Relaxed structures: amorphous Si78B22 oxynitride with 50% N

A learned potential made each cell by melting and quenching, and DFT then relaxed it at 0 K.

A cell of the glass, with its volume free (B9N31O31Si32), relaxed in r2SCAN+rVV10:
103
Lattice="10.702 0 0 0 10.702 0 0 0 10.702" pbc="T T T"
Si 8.403 8.885 0.033
N 3.606 3.752 0.106
Si 7.732 3.066 0.179
B 3.787 5.077 0.354
O 8.894 4.209 0.463
O 10.053 1.356 0.618
B 3.856 6.868 0.566
O 3.323 8.083 0.665
Si 3.657 2.201 0.834
O 8.244 10.253 0.848
O 8.135 7.771 1.158
Si 1.914 0.065 1.314
O 3.564 10.426 1.421
N 7.536 1.952 1.536
Si 8.835 0.827 1.594
N 2.139 1.792 1.558
N 3.674 5.842 1.55
Si 9.788 4.692 1.757
O 4.842 2.223 1.94
O 0.604 4.083 1.855
O 9.927 6.293 2.056
Si 6.174 1.585 2.548
Si 4.478 9.587 2.504
Si 8.759 7.338 2.599
O 5.143 8.048 2.627
N 1.109 9.974 2.646
Si 1.644 3.091 2.662
O 5.853 4.646 2.862
Si 4.239 5.131 2.942
N 5.759 10.616 2.91
O 9.453 0.46 3.042
N 8.839 4.043 3.028
N 3.108 3.86 3.354
O 7.642 6.466 3.381
Si 7.352 4.895 3.512
B 4.116 7.69 3.532
B 1.896 9.13 3.549
N 3.283 8.89 3.579
N 9.164 8.584 3.721
Si 10.339 9.872 3.652
N 0.656 2.583 4.032
N 4.016 6.38 4.13
N 6.487 1.827 4.252
Si 9.836 3.438 4.289
O 0.932 8.648 4.474
Si 6.119 0.163 4.576
Si 3.362 3.691 5.064
O 7.282 4.434 5.062
O 10.174 4.905 5.066
O 8.889 2.534 5.235
O 7.287 9.961 5.188
Si 1.349 1.777 5.444
Si 7.275 2.82 5.39
Si 8.596 9.002 5.366
O 4.802 10.661 5.508
N 1.855 0.106 5.622
N 3.026 2.166 5.584
N 4.839 4.273 5.742
Si 4.499 6.019 5.717
N 10.066 10.111 5.681
O 2.232 4.7 5.762
O 5.795 7.022 5.805
Si 3.436 0.593 6.087
Si 1.088 9.332 6.063
B 10.079 4.933 6.358
O 2.509 8.4 6.407
N 8.318 7.888 6.588
N 0.355 2.111 6.799
Si 6.904 7.226 6.935
Si 9.984 0.722 7.015
N 6.518 2.682 6.954
B 5.429 3.659 7.002
O 8.394 0.972 7.054
B 2.556 5.045 7.073
N 3.603 6.059 7.208
N 10.052 4.696 7.626
O 3.567 0.541 7.705
B 2.135 8.377 7.724
N 0.828 8.964 7.811
Si 0.505 3.508 7.949
Si 7.342 1.588 8.106
O 1.967 4.295 8.054
O 6.186 6.606 8.241
N 4.993 4.121 8.306
Si 4.707 5.84 8.512
N 6.286 0.335 8.566
N 10.233 0.362 8.712
O 2.868 8.078 8.822
Si 4.62 0.49 8.918
Si 0.324 9.675 9.288
B 6.17 9.778 9.349
O 0.29 2.851 9.417
N 8.259 2.214 9.46
Si 9.898 1.7 9.717
O 7.187 8.916 9.651
N 4.731 9.665 9.673
Si 4.909 3.319 9.783
N 4.399 1.691 10.036
N 4.259 6.092 10.105
O 9.907 8.785 10.119
Si 3.184 9.058 10.077
N 1.728 10.034 10.385
O 6.302 3.71 10.558

A cell of the glass, with its volume free (B9N31O31Si32), relaxed in r2SCAN+rVV10:
103
Lattice="10.9354 0 0 0 10.9354 0 0 0 10.9354" pbc="T T T"
N 10.595 10.266 0.067
Si 9.507 3.104 0.212
O 0.034 2.313 0.299
N 2.63 10.525 0.492
N 9.928 4.78 0.553
Si 4.645 5.666 0.584
N 6.176 6.233 0.614
Si 7.175 9.593 0.96
N 5.641 10.309 0.956
N 4.204 1.221 1.14
B 9.78 10.831 1.144
N 8.316 10.883 1.144
B 2.876 0.777 1.338
O 8.496 2.434 1.321
N 1.529 5.949 1.407
B 6.639 7.17 1.388
B 5.469 0.67 1.567
B 7.832 1.257 1.609
N 4.108 4.501 1.571
Si 0.382 1.945 1.875
Si 0.101 5.021 1.882
O 10.328 0.672 2.137
N 7.174 8.212 2.076
N 1.915 1.298 2.323
N 6.545 1.356 2.28
B 1.883 6.974 2.393
N 1.106 8.22 2.422
N 0.039 3.458 2.608
Si 4.702 4.34 3.058
B 8.101 7.785 3.213
B 2.302 8.643 3.176
N 2.986 7.341 3.289
N 9.348 8.337 3.287
N 10.811 5.799 3.438
Si 10.786 7.631 3.522
O 2.782 9.88 3.459
Si 1.955 0.32 3.701
O 4.854 2.921 3.728
Si 6.019 1.778 3.815
N 4.978 5.589 4.1
N 7.581 6.735 4.124
Si 10.702 4.16 4.174
O 0.535 10.909 4.323
O 5.201 0.486 4.392
Si 3.695 6.612 4.653
O 7.136 2.374 4.792
O 0.626 8.059 4.939
O 2.755 1.147 4.991
O 0.765 3.122 4.954
N 9.176 4.174 5.021
Si 6.123 6.495 5.027
O 9.415 1.29 5.226
Si 8.481 5.811 5.323
O 2.646 5.74 5.498
Si 8.534 2.63 5.55
N 4.825 7.554 5.606
Si 10.614 0.289 5.658
Si 4.194 0.444 5.659
Si 1.708 2.281 5.99
O 3.577 9.93 6.047
N 9.624 6.735 6.188
Si 10.578 8.193 6.224
N 6.999 5.689 6.267
O 10.159 9.79 6.29
O 0.719 1.126 6.604
N 2.803 3.175 6.746
Si 2.329 4.74 6.79
Si 4.426 8.755 6.82
O 5.008 1.06 6.887
O 0.696 4.929 6.922
O 8.362 2.619 7.157
Si 10.58 6.012 7.447
O 5.755 9.525 7.39
N 0.432 7.598 7.674
Si 6.848 6.024 7.912
N 3.285 8.13 8.045
Si 5.605 0.115 8.134
O 2.966 5.45 8.09
O 5.369 6.467 8.336
O 7.748 7.261 8.404
O 7.075 0.776 8.534
Si 8.383 1.739 8.537
Si 1.637 8.495 8.478
O 9.721 0.826 8.683
O 7.21 4.672 8.731
N 9.623 5.205 8.66
Si 3.84 6.621 8.694
O 9.276 9.268 8.757
B 8.498 4.289 8.922
N 1.053 10.024 8.945
Si 10.319 10.385 9.258
N 4.479 10.9 9.285
Si 8.45 8.138 9.531
N 8.698 3.029 9.647
O 0.837 5.848 9.824
Si 10.158 5.795 10.15
O 1.674 8.135 10.317
N 3.576 6.363 10.406
O 9.496 7.252 10.436
O 7.367 8.856 10.461
Si 1.3 9.838 10.69
Si 1.921 6.502 10.803
Si 4.301 10.799 10.863

A cell of the glass, with its volume free (B9N31O31Si32), relaxed in r2SCAN+rVV10:
103
Lattice="11.0276 0 0 0 11.0276 0 0 0 11.0276" pbc="T T T"
Si 8.715 8.666 0.087
Si 10.639 3.95 0.203
Si 6.506 2.75 0.275
N 7.534 1.371 0.407
Si 10.503 1.551 0.475
N 10.312 9.043 0.478
Si 3.221 9.959 0.601
O 3.488 0.475 0.737
N 3.031 2.797 0.732
O 5.802 6.085 0.704
O 1.604 9.563 0.73
Si 10.946 6.245 0.787
B 4.001 1.739 0.951
N 9.621 2.911 1.098
N 7.331 3.957 1.149
O 0.617 4.828 1.185
N 5.355 1.965 1.292
O 7.799 8.08 1.284
Si 0.181 9.864 1.676
N 0.073 0.527 1.779
Si 6.679 0.989 1.828
B 8.537 3.565 1.821
Si 6.381 5.153 1.902
O 3.871 9.295 1.926
O 6.304 10.451 1.926
O 10.4 6.823 2.216
Si 2.549 3.32 2.311
O 2.897 4.846 2.664
O 1.054 2.828 2.782
O 5.241 4.461 2.774
Si 7.388 7.734 2.816
Si 5.119 9.82 2.835
N 7.419 6.036 2.936
O 0.127 9.104 3.123
Si 0.504 1.381 3.248
O 3.481 2.325 3.246
N 8.63 3.86 3.268
N 7.322 1.427 3.441
B 4.098 4.978 3.437
N 5.872 8.377 3.381
Si 10.203 7.804 3.526
O 8.667 8.344 3.63
B 8.106 5.107 3.829
N 4.714 0.096 3.969
O 1.747 0.598 4.037
O 10.13 1.577 4.059
N 4.308 6.425 4.082
Si 8.718 2.398 4.188
B 4.864 7.695 4.179
Si 3.292 1.164 4.347
Si 6.278 0.642 4.544
N 3.845 4.396 4.937
O 10.398 7.057 4.982
N 8.231 5.42 5.248
B 4.012 5.733 5.264
O 4.352 8.508 5.262
O 8.616 2.872 5.76
N 6.993 0.236 5.887
N 3.403 1.942 5.901
B 3.621 3.41 5.903
Si 9.177 6.607 6.054
O 8.516 8.052 6.476
Si 8.236 4.287 6.556
O 4.01 6.314 6.582
O 6.247 7.452 6.666
Si 4.678 7.895 6.698
B 7.27 8.357 6.886
N 3.712 3.764 7.343
Si 6.677 0.061 7.481
N 6.915 3.751 7.533
N 9.175 5.583 7.533
Si 3.75 2.036 7.678
N 6.95 9.435 7.816
N 5.258 1.196 7.882
Si 3.684 5.325 7.972
O 4.1 8.703 7.96
Si 6.509 2.255 8.41
O 2.454 6.3 8.442
N 7.649 1.005 8.617
Si 6.344 4.583 8.929
N 4.993 5.589 9.019
O 0.829 9.309 8.998
O 2.819 1.997 9.064
Si 8.938 6.031 9.288
B 4.428 8.812 9.303
Si 7.149 8.731 9.355
O 7.513 5.361 9.645
N 8.548 7.684 9.659
N 5.993 3.142 9.771
N 5.608 8.13 9.845
O 2.171 4.518 9.998
Si 2.197 6.148 10.059
O 3.612 9.506 10.136
Si 8.196 0.468 10.157
Si 2.159 2.902 10.297
O 9.803 0.61 10.397
Si 5.059 6.621 10.427
Si 0.612 8.724 10.383
N 7.766 9.899 10.418
N 0.498 2.621 10.58
N 9.946 5.413 10.579
O 3.497 6.756 10.825
N 0.973 7.091 10.779
